Relaxed crystal structures

Nd2Zn17 (R-3m), relaxed in r2SCAN:
{"group": "R-3m", "cell": {"a": 8.951, "c": 13.06}, "sites": [["Nd", "6c", 0, 0, 0.3363], ["Zn", "6c", 0, 0, 0.0983], ["Zn", "9d", 0.5, 0, 0.5], ["Zn", "18f", 0.2919, 0, 0], ["Zn", "18h", 0.1632, 0.8368, 0.4881]]}

NdZn2 (Imma), relaxed in PBEsol:
{"group": "Imma", "cell": {"a": 4.529, "b": 7.373, "c": 7.29}, "sites": [["Nd", "4e", 0, 0.25, 0.5471], ["Zn", "8h", 0, 0.0619, 0.1641]]}

NdZn3 (Pnma), relaxed in r2SCAN:
{"group": "Pnma", "cell": {"a": 6.713, "b": 4.491, "c": 10.211}, "sites": [["Nd", "4c", 0.2812, 0.25, 0.3459], ["Zn", "4c", 0.229, 0.25, 0.048], ["Zn", "4c", 0.9089, 0.25, 0.8524], ["Zn", "4c", 0.5346, 0.25, 0.8907]]}

Ba2NdZn6 (Imma), relaxed in r2SCAN:
{"group": "Imma", "cell": {"a": 14.647, "b": 7.862, "c": 7.548}, "sites": [["Nd", "4e", 0, 0.25, 0.5244], ["Ba", "8i", 0.3385, 0.25, 0.5687], ["Zn", "8h", 0, 0.0604, 0.1752], ["Zn", "16j", 0.3357, 0.0804, 0.1518]]}

Ca3Nd2Zn7 (Pbcm), relaxed in r2SCAN:
{"group": "Pbcm", "cell": {"a": 8.42, "b": 17.479, "c": 7.625}, "sites": [["Zn", "8e", 0.1694, 0.9868, 0.0313], ["Zn", "8e", 0.3291, 0.1164, 0.0535], ["Zn", "8e", 0.6369, 0.116, 1.0847], ["Zn", "4c", 0.1665, 0.25, 0], ["Ca", "4c", 0.8161, 0.25, 0], ["Nd", "4d", 0.4735, -0.029, 0.25], ["Ca", "4d", 0.0104, 0.1121, 0.25], ["Nd", "4d", 0.446, 0.2576, 0.25], ["Ca", "4d", 0.0715, 0.3919, 0.25]]}

Ba2NdZn6 (Imma), relaxed in r2SCAN:
{"group": "Imma", "cell": {"a": 4.727, "b": 7.995, "c": 24.072}, "sites": [["Nd", "4e", 0, 0.25, 0.1649], ["Ba", "4e", 0, 0.25, 0.5185], ["Ba", "4e", 0, 0.25, 0.8286], ["Zn", "8h", 0, 0.0485, 0.056], ["Zn", "8h", 0, 0.0732, 0.3884], ["Zn", "8h", 0, -0.0663, 0.7224]]}

Sr2NdZn6 (Imma), relaxed in r2SCAN:
{"group": "Imma", "cell": {"a": 4.629, "b": 7.674, "c": 23.75}, "sites": [["Nd", "4e", 0, 0.25, 0.1652], ["Sr", "4e", 0, 0.25, 0.5153], ["Sr", "4e", 0, 0.25, 0.8307], ["Zn", "8h", 0, 0.0394, 0.0545], ["Zn", "8h", 0, 0.0586, 0.3902], ["Zn", "8h", 0, -0.049, 0.7225]]}

Ba3CaNd2Zn12 (Imm2), relaxed in r2SCAN:
{"group": "Imm2", "cell": {"a": 4.616, "b": 7.962, "c": 23.928}, "sites": [["Nd", "2a", 0, 0, 0.165], ["Nd", "2b", 0, 0.5, 0.839], ["Ca", "2a", 0, 0, 0.5198], ["Ba", "2b", 0, 0.5, 0.49], ["Ba", "2a", 0, 0, 0.8368], ["Ba", "2b", 0, 0.5, 0.1755], ["Zn", "4d", 0, 0.241, 0.0598], ["Zn", "4d", 0, 0.3213, 0.954], ["Zn", "4d", 0, 0.172, 0.3985], ["Zn", "4d", 0, 0.2973, 0.6143], ["Zn", "4d", 0, 0.3165, 0.7265], ["Zn", "4d", 0, 0.1816, 0.2816]]}

Ba3SrNd2Zn12 (Imm2), relaxed in r2SCAN:
{"group": "Imm2", "cell": {"a": 4.695, "b": 7.949, "c": 23.917}, "sites": [["Nd", "2a", 0, 0, 0.165], ["Nd", "2b", 0, 0.5, 0.8363], ["Sr", "2a", 0, 0, 0.5184], ["Ba", "2b", 0, 0.5, 0.4838], ["Ba", "2a", 0, 0, 0.831], ["Ba", "2b", 0, 0.5, 0.1713], ["Zn", "4d", 0, 0.2176, 0.057], ["Zn", "4d", 0, 0.3088, 0.9481], ["Zn", "4d", 0, 0.1751, 0.3922], ["Zn", "4d", 0, 0.3144, 0.6115], ["Zn", "4d", 0, 0.3163, 0.7234], ["Zn", "4d", 0, 0.183, 0.2794]]}

KBa3Nd2Zn12 (Imm2), relaxed in r2SCAN:
{"group": "Imm2", "cell": {"a": 4.732, "b": 7.956, "c": 23.844}, "sites": [["Nd", "2a", 0, 0, 0.165], ["Nd", "2b", 0, 0.5, 0.8329], ["K", "2a", 0, 0, 0.5202], ["Ba", "2b", 0, 0.5, 0.4784], ["Ba", "2a", 0, 0, 0.8277], ["Ba", "2b", 0, 0.5, 0.1655], ["Zn", "4d", 0, 0.1935, 0.0533], ["Zn", "4d", 0, 0.3027, 0.9449], ["Zn", "4d", 0, 0.1705, 0.3888], ["Zn", "4d", 0, 0.327, 0.6092], ["Zn", "4d", 0, 0.3127, 0.721], ["Zn", "4d", 0, 0.1886, 0.277]]}

NaBa7Nd4Zn24 (Cm), relaxed in r2SCAN:
{"group": "Cm", "cell": {"a": 24.34, "b": 7.917, "c": 9.422, "beta": 101.21}, "sites": [["Nd", "2a", 0.165, 0, 0.0825], ["Nd", "2a", 0.165, 0, 0.5816], ["Nd", "2a", 0.8357, 0.5, 0.4184], ["Nd", "2a", 0.8359, 0.5, 0.9173], ["Na", "2a", 0.5174, 0, 0.2593], ["Ba", "2a", 0.523, 0, 0.7613], ["Ba", "2a", 0.4816, 0.5, 0.2398], ["Ba", "2a", 0.4838, 0.5, 0.7427], ["Ba", "2a", 0.8331, 0, 0.4175], ["Ba", "2a", 0.8297, 0, 0.9153], ["Ba", "2a", 0.17, 0.5, 0.094], ["Ba", "2a", 0.1703, 0.5, 0.5755], ["Zn", "4b", 0.0561, 0.2127, 0.0355], ["Zn", "4b", 0.056, 0.2119, 0.52], ["Zn", "4b", 0.9488, 0.3115, 0.4675], ["Zn", "4b", 0.9488, 0.3117, 0.9815], ["Zn", "4b", 0.3922, 0.1713, 0.1962], ["Zn", "4b", 0.3921, 0.1722, 0.6962], ["Zn", "4b", 0.6097, 0.3157, 0.3045], ["Zn", "4b", 0.6134, 0.3207, 0.8062], ["Zn", "4b", 0.7235, 0.3162, 0.3615], ["Zn", "4b", 0.7234, 0.3136, 0.8613], ["Zn", "4b", 0.2791, 0.1836, 0.1395], ["Zn", "4b", 0.279, 0.1851, 0.6392]]}

NaBa11Nd6Zn36 (Imm2), relaxed in r2SCAN:
{"group": "Imm2", "cell": {"a": 14.147, "b": 7.941, "c": 23.917}, "sites": [["Nd", "2a", 0, 0, 0.165], ["Nd", "4c", 0.3346, 0, 0.1633], ["Nd", "2b", 0, 0.5, 0.8351], ["Nd", "4c", 0.1677, 0, 0.3343], ["Na", "2a", 0, 0, 0.5149], ["Ba", "4c", 0.3339, 0, 0.5204], ["Ba", "2b", 0, 0.5, 0.479], ["Ba", "4c", 0.1691, 0, 0.9821], ["Ba", "2a", 0, 0, 0.8292], ["Ba", "4c", 0.3308, 0, 0.8289], ["Ba", "2b", 0, 0.5, 0.1743], ["Ba", "4c", 0.16, 0, 0.6668], ["Zn", "4d", 0, 0.2006, 0.0562], ["Zn", "8e", 0.3388, 0.2126, 0.0541], ["Zn", "4d", 0, 0.2978, 0.9452], ["Zn", "8e", 0.3379, 0.3105, 0.9467], ["Zn", "4d", 0, 0.1697, 0.3907], ["Zn", "8e", 0.333, 0.1753, 0.3896], ["Zn", "4d", 0, 0.3167, 0.6074], ["Zn", "8e", 0.3331, 0.3209, 0.6119], ["Zn", "4d", 0, 0.3164, 0.7218], ["Zn", "8e", 0.3316, 0.3141, 0.722], ["Zn", "4d", 0, 0.1835, 0.2787], ["Zn", "8e", 0.3338, 0.1848, 0.277]]}

NaBa11Nd6Zn36 (Imm2), relaxed in PBEsol:
{"group": "Imm2", "cell": {"a": 13.975, "b": 7.79, "c": 23.641}, "sites": [["Nd", "2a", 0, 0, 0.165], ["Nd", "4c", 0.3344, 0, 0.1642], ["Nd", "2b", 0, 0.5, 0.8346], ["Nd", "4c", 0.1674, 0, 0.3341], ["Na", "2a", 0, 0, 0.5161], ["Ba", "4c", 0.3324, 0, 0.5206], ["Ba", "2b", 0, 0.5, 0.4783], ["Ba", "4c", 0.1674, 0, 0.9809], ["Ba", "2a", 0, 0, 0.829], ["Ba", "4c", 0.3304, 0, 0.8291], ["Ba", "2b", 0, 0.5, 0.1734], ["Ba", "4c", 0.1601, 0, 0.6658], ["Zn", "4d", 0, 0.2009, 0.0556], ["Zn", "8e", 0.3374, 0.205, 0.0535], ["Zn", "4d", 0, 0.3023, 0.9456], ["Zn", "8e", 0.3372, 0.3081, 0.9464], ["Zn", "4d", 0, 0.1724, 0.3903], ["Zn", "8e", 0.3331, 0.1757, 0.3898], ["Zn", "4d", 0, 0.3178, 0.607], ["Zn", "8e", 0.3328, 0.322, 0.611], ["Zn", "4d", 0, 0.313, 0.7215], ["Zn", "8e", 0.332, 0.311, 0.7218], ["Zn", "4d", 0, 0.1871, 0.2784], ["Zn", "8e", 0.3337, 0.1882, 0.2772]]}
